Relaxed point defects in In2Si4O9 (P63/m)

Each is one defect in a periodic cell, named by the atoms that it adds and removes. Nearby atoms may have rearranged, and its site needn't be the most stable one. Unless it was free, the lattice is the bulk crystal's, which may come from another functional.

Si in place of one O atom (In12O53Si25, charge -1, atomic moments summing to 0.5 μB), loosely relaxed in r2SCAN:
90
Lattice="0 0 9.5036 10.0834 5.8216 0 0 11.6433 0" pbc="T T T"
In 3.578 9.277 0.459
In 0.017 3.786 0.585
In 6.346 3.946 0.658
O 7.981 12.77 0.825
O 8.418 6.084 0.88
O 7.482 10.203 0.919
O 1.859 5.969 0.966
O 0.555 1.374 1.058
O 3.878 4.423 1.074
O 4.141 6.947 1.088
O 0.392 10.449 1.063
O 5.795 11.894 1.29
Si 2.969 11.367 2.01
O 1.442 8.306 2.246
O 5.545 8.752 2.238
Si 1.377 6.658 2.33
Si 7.039 9.492 2.305
Si 8.49 13.002 2.335
Si 1.508 1.331 2.387
O 6.378 6.241 2.382
Si 7.999 6.589 2.356
Si 5.034 7.167 2.403
O 8.093 8.222 2.442
Si 0.321 9.54 2.36
O 8.96 14.577 2.408
O 2.173 2.881 2.462
Si 3.637 3.634 2.459
O 9.857 12.111 2.499
Si 4.869 12.412 2.472
O 4.794 14.088 2.472
O 8.643 5.861 3.615
O 7.522 12.823 3.592
O 1.973 6.055 3.683
O 7.189 10.31 3.668
O 0.772 1.191 3.817
O 3.942 4.51 3.763
O 4.277 7.047 3.804
O 0.593 10.23 3.794
O 5.26 11.901 3.963
In 0.009 4.098 4.052
In 6.795 15.34 4.129
In 3.34 9.821 4.202
Si 10.018 17.421 4.749
Si 3.348 5.845 4.774
Si 6.767 11.662 4.764
In 6.505 7.911 5.38
In 0.193 7.96 5.394
In 3.26 13.472 5.392
O 8.318 11.442 5.565
O 2.436 4.662 5.726
O 9.125 16.208 5.723
O 9.372 7.053 5.771
O 2.705 7.191 5.772
O 1.374 11.45 5.839
O 6.353 13.002 5.836
O 4.729 5.708 5.876
O 5.992 10.51 5.931
O 1.114 2.853 7.011
Si 9.718 7.964 7.026
O 8.622 9.202 6.988
Si 8.756 10.833 6.982
O 5.304 3.367 7.096
Si 1.66 4.425 7.1
O 0.284 5.325 7.12
O 6.973 5.383 7.144
Si 3.043 7.975 7.13
O 4.509 8.74 7.106
Si 8.355 16.138 7.132
Si 5.354 5.003 7.159
O 1.926 9.211 7.215
Si 5.027 10.321 7.199
Si 1.983 10.855 7.197
O 3.622 11.213 7.164
Si 6.42 13.798 7.205
O 7.873 14.567 7.3
O 8.093 11.489 8.271
O 2.872 7.076 8.436
O 9.426 7.265 8.447
O 9.24 16.406 8.417
O 2.486 4.583 8.458
O 1.428 11.582 8.532
O 4.854 5.517 8.604
O 5.748 10.533 8.618
O 6.124 13.013 8.572
In 6.967 7.62 8.846
In 9.819 13.484 8.827
In 3.333 13.161 9.097
Si 3.318 5.738 9.499
Si 9.971 5.908 9.496
Si 6.843 11.638 9.492

Si in place of one In atom (In11O54Si25, charge +3), loosely relaxed in r2SCAN:
90
Lattice="0 0 9.5036 10.0834 5.8216 0 0 11.6433 0" pbc="T T T"
Si 10.034 5.846 -0.001
Si 3.539 5.925 0.108
Si 1.056 4.456 0.445
In 6.908 4.115 0.671
In 3.328 9.57 0.72
O 7.335 9.991 0.807
O 0.876 1.2 0.884
O 0.616 10.313 0.942
O 3.954 4.546 1.039
O 5.394 11.731 1.036
O 7.753 12.574 0.99
O 1.803 5.824 1.144
O 8.632 5.999 1.071
O 4.122 7.023 1.273
Si 1.692 1.387 2.243
O 2.218 2.998 2.215
O 1.42 8.227 2.242
O 8.935 14.528 2.232
Si 0.31 9.476 2.275
O 3.094 12.149 2.253
Si 4.734 12.446 2.322
O 4.814 14.094 2.337
Si 3.732 3.695 2.384
O 6.464 6.287 2.377
O 5.618 8.763 2.418
Si 7.089 9.465 2.351
Si 8.426 12.942 2.39
Si 1.305 6.626 2.531
Si 8.092 6.615 2.455
Si 5.123 7.208 2.522
O 8.205 8.255 2.508
O 9.805 12.078 2.616
O 7.318 10.474 3.548
O 0.874 1.148 3.604
O 0.552 10.244 3.659
O 5.189 11.85 3.742
O 7.483 12.955 3.691
O 3.965 4.494 3.763
O 8.627 5.95 3.8
O 2.069 6.099 3.802
O 4.483 7.056 4.01
In 9.966 9.399 4.052
In 3.172 10.031 4.066
In 6.815 15.368 4.112
Si 0.037 11.601 4.701
Si 6.682 11.685 4.685
Si 3.404 5.806 4.857
In 3.474 2.01 5.336
In 0.041 7.865 5.372
O 1.578 11.339 5.6
In 6.049 7.59 5.74
O 5.816 10.421 5.694
O 8.142 11.516 5.665
O 9.674 7.121 5.753
O 6.088 12.979 5.775
O 9.305 16.265 5.824
O 2.651 4.585 5.901
O 4.88 5.668 5.885
O 2.767 7.068 5.935
O 0.312 5.387 6.982
O 8.706 9.232 7.018
Si 8.776 10.903 6.98
Si 1.633 4.441 7.106
Si 9.808 7.938 7.096
O 4.44 8.693 7.062
Si 4.98 10.279 7.055
Si 1.966 10.841 7.085
Si 6.417 13.753 7.141
O 7.883 14.51 7.134
Si 8.397 16.106 7.128
O 1.161 2.878 7.225
O 5.294 3.337 7.216
Si 5.425 4.959 7.238
O 7.017 5.341 7.154
Si 2.964 7.949 7.241
O 1.884 9.198 7.248
O 3.613 11.174 7.2
O 1.235 11.632 8.266
O 5.903 10.33 8.398
O 8.18 11.37 8.386
O 4.815 5.667 8.537
O 9.226 7.274 8.48
O 6.171 12.887 8.47
O 9.126 16.29 8.55
In 7.347 8.579 8.634
O 2.246 4.69 8.661
O 2.826 7.191 8.663
In 3.477 13.3 8.861
In 9.823 13.677 8.881
Si 6.786 11.597 9.456

Si in place of one In atom (In11O54Si25, charge +2, atomic moments summing to 0.7 μB), loosely relaxed in r2SCAN:
90
Lattice="0 0 9.5036 10.0834 5.8216 0 0 11.6433 0" pbc="T T T"
Si 10.057 5.814 0.005
Si 3.549 5.928 0.041
Si 1.038 4.488 0.454
In 6.904 4.142 0.64
In 3.251 9.569 0.671
O 0.874 1.172 0.909
O 7.336 10.125 0.883
O 3.946 4.583 1.039
O 0.625 10.284 0.984
O 5.341 11.758 0.998
O 7.682 12.684 1.012
O 8.641 5.965 1.083
O 4.179 7.059 1.125
O 1.794 5.847 1.153
O 2.209 2.996 2.19
Si 1.688 1.389 2.258
O 1.416 8.213 2.332
Si 0.317 9.478 2.335
O 3.086 12.15 2.271
Si 4.719 12.458 2.308
O 4.807 14.102 2.295
O 8.934 14.546 2.299
Si 3.716 3.694 2.357
O 6.458 6.293 2.371
Si 8.087 6.62 2.441
Si 5.094 7.201 2.446
O 8.19 8.267 2.439
O 5.603 8.764 2.405
Si 7.069 9.489 2.372
Si 8.405 12.968 2.41
Si 1.271 6.604 2.554
O 9.766 12.068 2.571
O 0.882 1.183 3.633
O 7.302 10.448 3.606
O 0.562 10.272 3.699
O 5.202 11.863 3.716
O 7.5 12.932 3.732
O 3.92 4.43 3.767
O 1.963 5.994 3.833
O 8.641 5.988 3.796
O 4.312 6.983 3.824
In 9.931 9.393 4.09
In 3.313 10.005 4.09
In 6.806 15.358 4.111
Si 0.046 11.629 4.726
Si 6.671 11.677 4.718
Si 3.405 5.802 4.812
In 3.462 2.049 5.35
In 6.383 7.571 5.417
In 0.149 7.823 5.424
O 1.575 11.4 5.647
O 5.769 10.473 5.69
O 8.109 11.465 5.722
O 4.894 5.663 5.779
O 9.649 7.172 5.759
O 6.095 13.003 5.762
O 9.306 16.307 5.836
O 2.651 4.597 5.931
O 2.788 7.088 5.871
O 0.281 5.353 6.995
Si 8.739 10.877 7.049
O 5.306 3.368 7.147
Si 1.619 4.432 7.116
Si 5.424 4.998 7.143
O 7.026 5.367 7.148
Si 9.775 7.937 7.141
O 4.516 8.669 7.123
Si 5.019 10.249 7.081
Si 2.003 10.823 7.088
Si 6.413 13.78 7.126
O 7.886 14.524 7.128
Si 8.401 16.119 7.135
O 1.136 2.876 7.235
Si 3.039 7.941 7.193
O 1.934 9.177 7.165
O 8.644 9.207 7.186
O 3.643 11.151 7.226
O 1.313 11.532 8.342
O 5.966 10.374 8.398
O 8.215 11.487 8.436
O 4.781 5.629 8.46
O 9.312 7.178 8.494
O 6.152 12.929 8.461
O 2.797 7.16 8.594
O 9.14 16.255 8.56
O 2.222 4.685 8.677
In 3.486 13.262 8.835
In 7.306 8.47 8.899
In 9.763 13.618 8.884
Si 6.771 11.634 9.464

In in place of one O atom (In13O53Si24, charge +1), loosely relaxed in r2SCAN:
90
Lattice="0 0 9.5036 10.0834 5.8216 0 0 11.6433 0" pbc="T T T"
Si 6.7 11.649 0.029
In 1.306 2.349 0.152
In 6.615 15.268 0.649
In 3.437 9.878 0.714
In 9.507 10.161 0.807
O 1.847 6.016 0.857
O 8.646 6.162 0.894
O 5.215 11.904 0.947
O 3.77 4.407 1.038
O 4.22 6.908 1.039
O 7.525 12.911 1.025
O 0.391 10.372 1.124
O 7.29 10.444 1.261
O 9.807 12.119 2.177
Si 1.368 6.649 2.257
Si 8.092 6.626 2.335
O 1.421 8.287 2.303
O 5.538 8.75 2.321
O 6.463 6.278 2.381
Si 5.063 7.157 2.379
O 8.109 8.264 2.411
O 3.085 12.11 2.409
Si 4.7 12.447 2.388
Si 8.407 13 2.375
O 4.804 14.099 2.435
Si 1.666 1.361 2.497
Si 3.684 3.692 2.477
Si 0.292 9.502 2.46
Si 6.992 9.47 2.518
O 8.933 14.55 2.527
O 2.258 2.957 2.766
O 8.771 5.925 3.589
O 1.978 5.986 3.57
O 5.359 11.705 3.625
O 4.1 4.594 3.725
O 4.267 7.069 3.766
O 0.711 10.272 3.804
O 7.725 12.609 3.756
O 1 1.144 3.959
O 7.248 10.124 3.957
In 0.301 3.961 4.072
In 6.543 4.064 4.076
In 3.271 9.59 4.174
Si 3.373 5.879 4.726
Si 0.007 11.603 4.775
Si 6.685 11.589 4.784
In 6.78 7.948 5.415
In 9.793 13.424 5.354
In 3.13 13.319 5.456
O 2.379 4.693 5.61
O 6.088 13.004 5.596
O 9.371 7.095 5.739
O 2.76 7.207 5.711
O 9.223 16.243 5.707
O 4.729 5.667 5.837
O 5.76 10.528 5.862
O 1.407 11.51 5.979
O 8.079 11.512 5.969
O 1.121 2.88 6.905
O 7.891 14.455 6.924
Si 1.672 4.455 7.03
Si 9.75 7.924 7.04
Si 6.433 13.72 6.968
Si 8.332 16.033 7
O 5.348 3.344 7.051
Si 5.381 4.991 7.116
O 7 5.33 7.068
Si 3.062 7.96 7.089
O 0.281 5.327 7.209
O 4.519 8.707 7.172
O 8.646 9.148 7.154
O 1.936 9.174 7.165
Si 5.011 10.291 7.246
Si 8.748 10.786 7.216
Si 2.008 10.808 7.284
O 3.62 11.17 7.372
O 2.624 4.641 8.3
O 6.322 12.829 8.293
O 2.826 7.124 8.433
O 9.677 7.071 8.424
O 9.083 16.137 8.418
O 4.897 5.58 8.545
O 5.89 10.39 8.595
O 1.386 11.298 8.688
O 8.282 11.29 8.7
In 0.345 7.68 8.811
In 6.52 7.549 8.887
In 4.028 2.339 8.981
Si 9.88 17.198 9.386
Si 3.362 5.782 9.462

In in place of one O atom (In13O53Si24, charge +3), loosely relaxed in r2SCAN:
90
Lattice="0 0 9.5036 10.0834 5.8216 0 0 11.6433 0" pbc="T T T"
Si 9.919 5.824 0.016
In 6.928 4.061 0.654
In 3.244 8.802 0.666
In 9.924 9.709 0.691
In 3.056 11.524 0.712
O 3.891 4.37 0.865
O 8.377 5.997 0.924
O 5.24 11.819 0.863
O 1.915 5.93 0.974
O 0.481 1.295 1.063
O 7.164 10.349 1.11
O 0.434 10.414 1.127
O 4.214 6.95 1.2
O 7.231 12.998 1.666
Si 1.603 1.33 2.237
O 1.472 8.277 2.178
Si 5.674 12.728 2.154
O 4.818 14.095 2.243
O 2.22 2.875 2.302
Si 3.67 3.627 2.29
Si 1.319 6.611 2.301
O 9.763 12.169 2.255
Si 8.057 6.632 2.392
O 8.098 8.269 2.369
O 5.535 8.751 2.53
Si 0.37 9.542 2.462
Si 7.011 9.511 2.475
O 6.431 6.264 2.566
Si 5.058 7.158 2.596
O 8.996 14.63 2.552
Si 8.49 13.094 2.696
O 5.544 11.948 3.547
O 3.917 4.527 3.583
O 8.82 5.974 3.612
O 1.853 6.043 3.695
O 1.102 1.087 3.751
O 7.355 10.278 3.845
O 4.193 7.008 3.92
O 0.72 10.229 3.859
In 3.715 10.189 3.957
In 0.158 3.912 4.065
O 7.897 12.793 4.133
In 6.389 4.101 4.214
Si 0.076 11.632 4.748
Si 3.276 5.763 4.75
Si 6.747 11.672 4.858
In 3.191 13.394 5.278
In 6.961 7.911 5.411
In 0.014 7.874 5.453
O 2.329 4.492 5.582
O 9.563 7.244 5.644
O 5.576 10.516 5.602
O 4.704 5.394 5.784
O 6.016 12.997 5.801
O 9.219 16.369 5.788
O 2.655 6.921 5.942
O 1.452 11.537 5.9
O 7.913 11.389 6.077
Si 1.613 4.45 7.023
O 4.43 8.653 6.982
Si 4.924 10.215 7.041
O 0.247 5.337 7.13
O 6.962 5.361 7.139
Si 2.976 7.931 7.113
Si 9.792 7.917 7.084
O 7.855 14.54 7.057
Si 8.352 16.123 7.096
O 1.159 2.859 7.201
Si 5.345 4.994 7.19
O 8.666 9.131 7.151
O 1.871 9.171 7.161
Si 1.977 10.818 7.222
Si 6.418 13.741 7.156
Si 8.735 10.766 7.253
O 3.598 11.13 7.327
O 5.299 3.337 7.405
O 2.572 4.693 8.303
O 5.899 10.297 8.312
O 9.412 7.02 8.353
O 4.817 5.743 8.515
O 6.378 12.861 8.498
O 9.144 16.2 8.514
O 2.833 7.281 8.621
O 1.405 11.425 8.619
O 8.264 11.302 8.71
In 3.456 2.512 8.772
In 6.827 7.607 8.854
In 9.825 13.708 8.858
Si 6.645 11.38 9.32
Si 3.352 5.772 9.486

In in place of one O atom (In13O53Si24, charge -1), loosely relaxed in r2SCAN:
90
Lattice="0 0 9.5036 10.0834 5.8216 0 0 11.6433 0" pbc="T T T"
Si 0.07 11.682 0.117
In 6.378 4.018 0.59
In 3.31 9.717 0.613
In 0.185 3.683 0.705
O 4.215 7.024 0.775
O 7.514 10.187 0.816
O 7.941 12.763 0.792
O 1.856 6.184 0.991
O 0.66 10.245 0.976
O 1.12 1.099 1.145
O 3.813 4.575 1.105
O 5.744 11.822 1.166
O 8.857 6.004 1.273
Si 5.072 7.112 2.107
O 5.584 8.704 2.09
O 6.453 6.24 2.15
Si 7.03 9.522 2.208
Si 4.718 12.48 2.198
Si 8.469 13 2.282
O 4.868 14.182 2.27
O 8.907 14.586 2.275
Si 3.651 3.665 2.414
Si 1.352 6.662 2.432
O 8.091 8.277 2.444
Si 0.264 9.531 2.358
O 2.204 2.896 2.535
Si 8.038 6.64 2.463
O 9.824 12.111 2.511
O 1.361 8.3 2.551
Si 1.664 1.294 2.709
In 2.961 10.865 3.323
O 4.246 6.867 3.464
O 7.504 12.851 3.546
O 7.035 10.377 3.554
O 1.962 5.915 3.714
O 0.266 10.408 3.703
O 0.428 1.35 3.79
O 3.972 4.393 3.81
O 5.157 12.085 3.779
O 8.295 6.094 3.98
In 9.981 9.84 4.052
In 6.641 15.22 4.092
In 4.576 8.941 4.468
Si 3.407 5.797 4.711
Si 6.688 11.726 4.655
Si 9.902 5.878 4.831
In 0.018 8.124 5.378
In 3.41 13.588 5.38
In 6.957 7.458 5.535
O 8.223 11.371 5.508
O 2.942 7.297 5.599
O 4.901 5.732 5.686
O 1.352 11.522 5.729
O 6.386 13.111 5.727
O 5.849 10.693 5.838
O 2.618 4.753 5.88
O 9.174 16.243 5.858
O 9.352 7.061 6.04
Si 8.764 10.87 6.931
O 1.141 2.914 7.018
O 5.313 3.373 7.014
O 0.293 5.39 6.964
Si 3.018 8.016 7.046
O 1.901 9.247 6.983
Si 1.659 4.488 7.12
Si 5.333 5.008 7.058
O 6.956 5.376 7.121
Si 4.987 10.413 7.149
Si 1.974 10.89 7.067
O 3.591 11.273 7.083
O 4.461 8.827 7.154
O 8.682 9.248 7.181
Si 6.438 13.817 7.163
Si 8.356 16.172 7.25
Si 9.778 8.012 7.261
O 7.882 14.593 7.34
O 8.154 11.574 8.222
O 2.705 7.075 8.281
O 4.668 5.494 8.417
O 5.857 10.488 8.497
O 1.444 11.514 8.455
O 6.11 12.97 8.475
O 2.284 4.624 8.592
O 9.16 16.522 8.566
O 9.652 7.366 8.73
In 6.627 8.081 8.719
In 9.973 13.413 8.832
In 3.151 13.23 9.204
Si 3.244 5.832 9.434
Si 6.874 11.656 9.416

In in place of one O atom (In13O53Si24, charge -3), loosely relaxed in r2SCAN:
90
Lattice="0 0 9.5036 10.0834 5.8216 0 0 11.6433 0" pbc="T T T"
Si 3.35 5.741 0.103
In 10.034 10.62 0.402
In 6.609 15.328 0.584
In 0.524 2.21 0.713
In 3.242 10.114 0.699
O 8.267 5.91 0.823
O 7.346 10.285 0.932
O 7.801 12.755 0.902
O 3.804 4.272 1.068
O 5.451 11.914 1.108
O 1.947 5.898 1.172
O 4.223 6.783 1.181
O 0.475 10.447 1.217
O 5.527 8.748 2.235
Si 7.997 6.546 2.297
O 1.429 8.272 2.306
Si 7.001 9.468 2.272
O 3.214 12.217 2.251
O 8.039 8.184 2.361
Si 4.821 12.521 2.435
Si 8.45 12.96 2.361
O 8.917 14.544 2.385
Si 1.394 6.645 2.482
Si 5.045 7.181 2.464
Si 0.292 9.472 2.462
O 4.995 14.158 2.525
Si 1.862 1.53 2.596
Si 3.848 3.729 2.59
O 6.398 6.252 2.585
O 9.85 12.105 2.552
O 2.555 2.945 3.164
O 8.852 5.843 3.438
O 7.19 10.264 3.643
O 7.45 12.785 3.589
O 4.235 4.774 3.731
O 2.045 6.076 3.808
In 10.077 9.474 3.808
O 5.192 11.768 3.808
O 1.249 0.801 3.871
O 4.291 7.236 3.903
O 0.594 10.079 3.918
In 3.304 9.849 4.124
In 6.969 15.544 4.179
Si 0.039 11.576 4.712
Si 6.694 11.6 4.699
Si 3.447 5.91 4.837
O 9.52 7.279 5.341
In 6.488 7.799 5.382
In 0.08 7.725 5.573
O 8.187 11.463 5.568
In 3.425 13.501 5.725
O 9.01 16.439 5.719
O 2.638 4.619 5.769
O 5.887 10.4 5.813
O 6.163 12.912 5.787
O 4.876 5.803 5.909
O 2.764 7.121 5.919
O 1.235 11.401 6.006
Si 9.709 7.912 6.797
O 0.249 5.284 6.915
O 8.616 9.148 6.922
Si 8.697 10.773 6.903
O 1.087 2.85 6.956
O 5.329 3.401 6.991
Si 1.651 4.42 7.012
O 3.607 11.101 7.038
O 7.836 14.584 7.011
Si 6.408 13.793 7.094
Si 5.379 5.015 7.21
O 4.538 8.668 7.178
O 1.981 9.144 7.223
Si 5.009 10.258 7.153
Si 2 10.77 7.227
Si 8.375 16.144 7.157
Si 3.074 7.924 7.268
O 6.986 5.369 7.352
O 9.263 6.823 7.882
O 8.029 11.378 8.222
O 2.36 4.67 8.446
O 5.697 10.578 8.548
O 6.242 13.068 8.507
O 9.246 16.098 8.508
O 4.751 5.469 8.602
O 2.841 7.126 8.631
O 1.507 11.324 8.649
In 10.012 13.181 8.646
In 7.132 7.601 8.795
In 3.042 2.222 8.922
Si 6.736 11.655 9.451
Si 9.956 17.347 9.453

In in place of one O atom (In13O53Si24, charge +2, atomic moments summing to 0.7 μB), loosely relaxed in r2SCAN:
90
Lattice="0 0 9.5036 10.0834 5.8216 0 0 11.6433 0" pbc="T T T"
Si 6.691 11.66 0.038
In 1.211 2.439 0.228
In 3.397 9.785 0.728
In 6.765 15.39 0.654
In 9.502 10.273 0.766
O 1.851 5.975 0.886
O 8.655 6.13 0.915
O 5.196 11.918 0.934
O 3.818 4.358 0.977
O 7.522 12.905 1.026
O 4.208 6.892 1.059
O 0.443 10.408 1.123
O 7.294 10.442 1.248
O 9.796 12.123 2.183
Si 1.368 6.647 2.263
Si 8.098 6.631 2.346
O 1.409 8.286 2.279
O 5.557 8.738 2.314
Si 3.726 3.69 2.433
O 6.47 6.266 2.375
Si 5.068 7.148 2.385
O 8.134 8.268 2.39
Si 0.294 9.513 2.444
O 3.096 12.117 2.412
Si 4.716 12.45 2.394
Si 8.394 13.016 2.379
O 4.833 14.093 2.419
Si 1.714 1.385 2.492
Si 7.007 9.465 2.516
O 8.918 14.577 2.46
O 2.294 2.961 2.765
O 8.745 5.921 3.614
O 1.965 6.009 3.596
O 5.363 11.703 3.63
O 4.097 4.615 3.679
O 4.277 7.076 3.78
O 0.692 10.258 3.803
O 7.715 12.646 3.766
O 0.96 1.142 3.891
O 7.268 10.135 3.945
In 0.335 3.982 4.096
In 6.541 4.115 4.128
In 3.299 9.56 4.174
Si 3.378 5.868 4.723
Si 0.009 11.595 4.77
Si 6.69 11.593 4.783
In 6.791 7.965 5.412
In 9.833 13.474 5.354
In 3.175 13.345 5.451
O 2.377 4.668 5.609
O 6.061 12.993 5.634
O 2.778 7.186 5.729
O 9.226 16.237 5.724
O 4.734 5.611 5.822
O 9.397 7.088 5.754
O 5.763 10.503 5.845
O 1.426 11.496 5.93
O 8.065 11.523 5.957
O 1.124 2.875 6.983
Si 1.671 4.456 7.038
Si 6.415 13.735 6.99
O 7.877 14.45 6.957
Si 8.326 16.03 7.011
Si 5.363 4.982 7.135
O 6.985 5.31 7.077
Si 3.066 7.945 7.103
Si 9.747 7.926 7.054
O 5.313 3.331 7.165
O 0.275 5.329 7.191
O 4.524 8.695 7.196
O 1.94 9.164 7.162
O 8.645 9.156 7.152
Si 5.018 10.279 7.234
Si 2.006 10.8 7.248
Si 8.74 10.796 7.196
O 3.623 11.161 7.346
O 2.591 4.629 8.327
O 6.225 12.898 8.36
O 9.074 16.148 8.434
O 4.878 5.623 8.533
O 2.81 7.122 8.455
O 9.682 7.101 8.462
O 5.893 10.417 8.581
O 1.383 11.313 8.643
O 8.259 11.334 8.671
In 0.363 7.686 8.798
In 3.898 13.591 8.816
In 6.485 7.575 8.883
Si 9.9 17.21 9.38
Si 3.363 5.755 9.471

In in place of one O atom (In13O53Si24, charge +4, atomic moments summing to 0.6 μB), loosely relaxed in r2SCAN:
90
Lattice="0 0 9.5036 10.0834 5.8216 0 0 11.6433 0" pbc="T T T"
Si 9.923 5.788 0.009
In 3.114 11.632 0.383
In 7.009 4.061 0.685
In 3.213 8.881 0.682
In 9.844 9.797 0.698
O 3.868 4.372 0.857
O 5.26 11.77 0.877
O 0.61 1.273 0.977
O 1.901 5.944 0.963
O 8.438 6.004 0.981
O 7.194 10.314 1.087
O 0.501 10.429 1.135
O 4.171 6.993 1.208
O 7.244 12.999 1.663
Si 5.693 12.724 2.133
O 1.5 8.283 2.188
O 4.821 14.08 2.182
Si 1.559 1.392 2.256
O 2.25 2.87 2.313
Si 3.701 3.626 2.295
Si 1.333 6.616 2.31
O 9.773 12.174 2.272
Si 8.04 6.628 2.43
O 8.098 8.264 2.397
O 5.516 8.773 2.541
Si 0.383 9.543 2.455
Si 7.005 9.504 2.474
O 9.007 14.634 2.512
O 6.412 6.28 2.559
Si 5.038 7.177 2.598
Si 8.495 13.105 2.701
O 5.551 11.987 3.549
O 3.949 4.512 3.589
O 1.074 1.06 3.727
O 1.874 6.014 3.686
O 8.779 5.967 3.668
O 7.344 10.309 3.822
O 4.198 6.996 3.934
O 0.68 10.207 3.875
In 3.762 10.387 3.879
In 0.06 4.048 4.096
O 7.91 12.806 4.143
In 6.398 4.092 4.23
Si 3.289 5.749 4.757
Si 0.054 11.608 4.769
Si 6.749 11.692 4.856
In 3.145 13.447 5.298
In 6.947 7.85 5.434
In 0.031 7.957 5.446
O 2.34 4.458 5.583
O 5.519 10.541 5.567
O 9.583 7.212 5.674
O 4.714 5.366 5.795
O 1.489 11.518 5.84
O 6.021 13.005 5.814
O 9.243 16.342 5.85
O 2.658 6.877 5.956
O 7.887 11.345 6.072
Si 1.608 4.428 7.017
O 4.434 8.637 6.954
Si 4.918 10.197 7.02
O 0.245 5.315 7.125
Si 2.986 7.913 7.102
Si 9.8 7.89 7.111
O 1.869 9.144 7.1
O 7.831 14.525 7.098
Si 8.342 16.098 7.14
O 1.179 2.829 7.23
Si 5.339 4.988 7.213
O 6.955 5.342 7.161
O 8.68 9.107 7.173
Si 8.732 10.74 7.239
Si 1.964 10.782 7.165
Si 6.399 13.728 7.184
O 3.585 11.106 7.366
O 5.258 3.321 7.467
O 2.58 4.674 8.302
O 5.904 10.274 8.288
O 9.392 6.994 8.374
O 4.799 5.755 8.521
O 1.359 11.384 8.545
O 6.348 12.831 8.512
O 2.823 7.303 8.626
O 9.105 16.172 8.574
O 8.269 11.292 8.698
In 3.476 2.651 8.831
In 9.845 13.61 8.841
In 6.827 7.603 8.883
Si 6.645 11.347 9.308
Si 3.343 5.815 9.491

In in place of one O atom (In13O53Si24, charge -2, atomic moments summing to 0.5 μB), loosely relaxed in r2SCAN:
90
Lattice="0 0 9.5036 10.0834 5.8216 0 0 11.6433 0" pbc="T T T"
Si 3.349 5.745 0.099
In 10.042 10.668 0.382
In 6.732 15.295 0.59
In 3.257 10.087 0.696
In 0.468 2.2 0.756
O 8.295 5.935 0.824
O 7.383 10.295 0.929
O 7.794 12.776 0.896
O 3.776 4.255 1.069
O 5.458 11.89 1.115
O 1.948 5.915 1.157
O 4.23 6.771 1.176
O 0.47 10.479 1.214
O 5.554 8.734 2.212
O 3.217 12.219 2.239
Si 8.005 6.548 2.303
O 8.085 8.191 2.337
O 1.426 8.282 2.307
Si 7.02 9.466 2.259
Si 4.828 12.515 2.432
Si 8.45 12.965 2.359
O 8.921 14.552 2.384
Si 1.398 6.654 2.472
Si 5.056 7.174 2.456
Si 0.294 9.492 2.453
O 9.851 12.104 2.532
O 5.01 14.155 2.515
Si 1.883 1.53 2.606
Si 3.866 3.727 2.595
O 6.412 6.252 2.583
O 2.588 2.926 3.194
O 8.859 5.852 3.447
O 7.19 10.252 3.639
O 7.452 12.775 3.585
O 4.243 4.78 3.728
O 2.045 6.077 3.798
In 10.062 9.514 3.834
O 5.185 11.776 3.814
O 1.234 0.839 3.88
O 4.299 7.239 3.895
O 0.599 10.095 3.914
In 3.304 9.771 4.126
In 6.979 15.526 4.198
Si 0.035 11.581 4.722
Si 6.69 11.593 4.7
Si 3.443 5.908 4.834
O 9.514 7.286 5.36
In 6.474 7.794 5.384
In 0.069 7.729 5.56
O 8.191 11.425 5.555
In 3.379 13.475 5.62
O 9.018 16.433 5.731
O 2.615 4.611 5.761
O 5.879 10.4 5.814
O 6.17 12.907 5.786
O 4.859 5.794 5.911
O 2.757 7.133 5.9
O 1.252 11.419 5.996
Si 9.702 7.899 6.824
O 0.243 5.27 6.911
Si 8.689 10.767 6.912
O 1.086 2.832 6.979
O 5.29 3.382 7.019
Si 1.642 4.407 7.014
O 8.611 9.138 6.958
O 7.813 14.582 7.028
O 3.611 11.132 7.081
Si 6.389 13.786 7.096
Si 5.364 5.003 7.21
O 4.536 8.676 7.168
O 1.988 9.157 7.218
Si 5.006 10.268 7.16
Si 2.001 10.783 7.229
Si 8.366 16.14 7.161
O 6.972 5.36 7.349
Si 3.073 7.928 7.256
O 9.259 6.789 7.894
O 8.019 11.41 8.212
O 2.356 4.636 8.452
O 6.194 13.066 8.514
O 9.228 16.086 8.526
O 4.743 5.461 8.603
O 2.841 7.117 8.612
O 5.711 10.556 8.555
O 1.485 11.338 8.643
In 10.022 13.235 8.588
In 7.06 7.586 8.8
In 3.106 2.299 8.996
Si 6.734 11.653 9.448
Si 9.953 17.367 9.429
